Relaxed structures: Fm-3m Pt(111) on Pm-3m LuPd(111)

3 cells of Pt(111) on 1 of LuPd(111), with [11-2] along [10-1]; the film is strained by −0.4% and −0.4% in the plane and +0.7% along its normal. The learned potential PET-MAD placed the film on the substrate, for up to three pairs of terminations. DFT then relaxed up to 6 Å on each side of the interface, with the rest of the substrate held and the rest of the film rigid, and the same atoms of each slab alone.

The interface (6 Lu, 6 Pd and 18 Pt atoms), relaxed in r2SCAN+rVV10:
30
Lattice="4.802 0 0 -2.401 4.1586 0 0 0 38.4" pbc="T T F"
Pd -0.008 2.767 7.083
Lu 2.393 1.383 7.625
Pd 2.392 4.157 8.74
Lu -0.008 2.772 9.722
Pd 2.393 1.385 10.561
Lu 4.798 0 11.629
Pd 0.039 2.763 12.599
Lu 2.43 1.376 13.554
Pd 0.024 0.005 14.606
Lu 0.021 2.757 15.538
Pd 2.457 1.365 16.382
Lu 2.306 4.086 17.802
Pt -0.291 2.583 18.134
Pt 2.1 1.35 19.151
Pt 1.113 3.566 20.115
Pt 2.464 1.06 21.923
Pt 0.068 2.345 22.213
Pt 2.556 3.795 22.205
Pt 4.088 0.998 24.437
Pt 1.726 2.366 24.437
Pt -0.677 3.787 24.432
Pt 0.953 1.013 26.698
Pt 3.354 2.4 26.698
Pt 0.953 3.786 26.698
Pt 2.554 1.012 28.962
Pt 0.153 2.399 28.962
Pt 2.554 3.785 28.962
Pt 4.153 1.015 31.264
Pt 1.752 2.401 31.264
Pt -0.649 3.787 31.264

The slab of Pm-3m LuPd(111) alone (6 Lu and 6 Pd atoms), relaxed in r2SCAN+rVV10:
12
Lattice="4.802 0 0 -2.401 4.1586 0 0 0 24" pbc="T T F"
Pd -0.008 2.767 6.816
Lu 2.393 1.383 7.359
Pd 2.392 4.157 8.473
Lu -0.008 2.772 9.455
Pd 2.393 1.385 10.295
Lu 4.798 0 11.363
Pd 0.016 2.761 12.386
Lu 2.404 1.382 13.308
Pd 4.781 0.009 14.383
Lu -0.012 2.776 15.251
Pd 2.383 1.393 16.162
Lu 4.787 0.005 17.162

The strained slab of Fm-3m Pt(111) alone (18 Pt atoms), relaxed in r2SCAN+rVV10:
18
Lattice="4.802 0 0 -2.401 4.1586 0 0 0 25.6" pbc="T T F"
Pt 0.956 0.992 7.136
Pt 3.357 2.378 7.136
Pt 0.956 3.764 7.136
Pt 2.554 0.986 9.428
Pt 0.153 2.372 9.428
Pt 2.554 3.758 9.428
Pt 4.168 1.007 11.683
Pt 1.767 2.393 11.683
Pt -0.634 3.779 11.683
Pt 0.975 1.019 13.931
Pt 3.376 2.405 13.931
Pt 0.975 3.791 13.931
Pt 2.576 1.018 16.194
Pt 0.175 2.404 16.194
Pt 2.576 3.79 16.194
Pt 4.175 1.02 18.497
Pt 1.774 2.407 18.497
Pt -0.627 3.793 18.497

The interface (6 Lu, 6 Pd and 18 Pt atoms), relaxed in r2SCAN+rVV10:
30
Lattice="4.802 0 0 -2.401 4.1586 0 0 0 38.4" pbc="T T F"
Lu 2.387 4.155 7.246
Pd -0.011 2.768 8.267
Lu 2.392 1.383 9.203
Pd 2.394 4.157 10.034
Lu -0.002 2.772 11.159
Pd 2.399 1.386 12.111
Lu 2.4 4.154 13.094
Pd -0.012 2.771 14.135
Lu 2.391 1.381 14.993
Pd 2.393 4.149 15.935
Lu -0.031 2.762 17.389
Pd 2.364 1.376 17.537
Pt 0.756 1.349 19.703
Pt 3.151 2.78 19.697
Pt 0.794 4.146 19.695
Pt 2.364 1.36 22.044
Pt -0.039 2.746 22.018
Pt 2.36 4.132 22.031
Pt 3.968 1.368 24.305
Pt 1.562 2.753 24.302
Pt -0.836 4.134 24.301
Pt 0.776 1.385 26.553
Pt 3.177 2.771 26.553
Pt 0.776 4.157 26.553
Pt 2.377 1.384 28.817
Pt -0.024 2.77 28.817
Pt 2.377 4.156 28.817
Pt 1.575 0 31.119
Pt 3.976 1.387 31.119
Pt 1.575 2.773 31.119

The slab of Pm-3m LuPd(111) alone (6 Lu and 6 Pd atoms), relaxed in r2SCAN+rVV10:
12
Lattice="4.802 0 0 -2.401 4.1586 0 0 0 24" pbc="T T F"
Lu 2.387 4.155 6.806
Pd -0.011 2.768 7.827
Lu 2.392 1.383 8.763
Pd 2.394 4.157 9.594
Lu -0.002 2.772 10.719
Pd 2.399 1.386 11.671
Lu -2.392 4.153 12.675
Pd 0.004 2.77 13.716
Lu 2.404 1.384 14.568
Pd -2.4 4.157 15.541
Lu -0.001 2.772 16.632
Pd 2.397 1.388 17.163
